Relaxed structures: Pm-3m RuAl(110) on Fm-3m Cu(110)

2 cells of RuAl(110) on 3 of Cu(110), with [1-10] along [1-1-2]; the film is strained by +3.8% and +3.8% in the plane and −2.5% along its normal. The learned potential PET-MAD placed the film on the substrate, for up to three pairs of terminations. DFT then relaxed up to 6 Å on each side of the interface, with the rest of the substrate held and the rest of the film rigid, and the same atoms of each slab alone.

The interface (12 Al, 30 Cu and 12 Ru atoms), relaxed in r2SCAN+rVV10:
54
Lattice="2.5239 3.5694 0 -5.0479 3.5694 0 0 0 38.4" pbc="T T F"
Cu -1.258 1.783 7.629
Cu -3.782 5.352 7.629
Cu -1.258 5.352 7.629
Cu -5.044 3.568 8.764
Cu -2.52 3.568 8.764
Cu 0.004 3.568 8.764
Cu -1.257 1.785 10.062
Cu -3.781 5.354 10.062
Cu -1.257 5.354 10.062
Cu -5.046 3.569 11.297
Cu -2.523 3.569 11.297
Cu 0.001 3.569 11.297
Cu -1.262 1.785 12.535
Cu 1.262 1.785 12.535
Cu -1.262 5.354 12.535
Cu 0.001 0.006 13.785
Cu -2.524 3.569 13.784
Cu -0.001 3.563 13.785
Cu -1.262 5.354 15.035
Cu -1.269 1.783 15.051
Cu -3.778 5.355 15.051
Cu 0.003 0.005 16.277
Cu -2.524 3.569 16.29
Cu -0.003 3.563 16.277
Cu -1.246 1.779 17.596
Cu 1.246 1.789 17.596
Cu -1.262 5.353 17.551
Cu -0.029 3.629 18.726
Cu -2.495 7.078 18.726
Cu -2.524 3.568 18.765
Ru -1.262 5.352 20.446
Al -1.278 2.647 20.709
Al -3.771 4.488 20.71
Ru 1.262 3.567 20.795
Ru 0 1.782 22.702
Ru -2.524 3.567 22.695
Al -0.076 4.513 22.693
Al -2.448 6.19 22.693
Al -1.269 2.678 24.747
Ru 1.262 3.567 24.713
Al -3.779 4.456 24.747
Ru -1.262 5.352 24.756
Ru 0 1.783 26.797
Ru -2.524 3.568 26.797
Al 0 4.459 26.776
Al -2.524 6.244 26.776
Al -1.264 2.672 28.843
Ru 1.261 3.565 28.805
Al -3.788 4.457 28.843
Ru -1.263 5.35 28.805
Ru 0 1.779 30.835
Ru -2.524 3.563 30.835
Al -0.002 4.456 30.816
Al -2.526 6.241 30.816

The strained slab of Pm-3m RuAl(110) alone (12 Al and 12 Ru atoms), relaxed in r2SCAN+rVV10:
24
Lattice="2.5239 3.5694 0 -5.0479 3.5694 0 0 0 24" pbc="T T F"
Al -1.261 2.675 6.926
Ru 1.263 3.566 6.9
Al -3.785 4.46 6.926
Ru -1.262 5.352 6.9
Ru 0 1.782 8.946
Ru -2.524 3.566 8.946
Al 0 4.459 8.916
Al -2.524 6.243 8.916
Al -1.261 2.675 10.979
Ru 1.263 3.568 10.971
Al -3.785 4.46 10.979
Ru -1.261 5.352 10.972
Ru 0.002 1.785 13.031
Ru -2.522 3.569 13.031
Al 0.002 4.461 13.01
Al -2.522 6.245 13.01
Ru 1.263 3.566 15.039
Ru -1.261 5.351 15.039
Al -1.262 2.674 15.076
Al -3.786 4.458 15.076
Al 0 4.458 17.049
Al -2.524 6.242 17.049
Ru 0.002 1.78 17.069
Ru -2.522 3.565 17.069
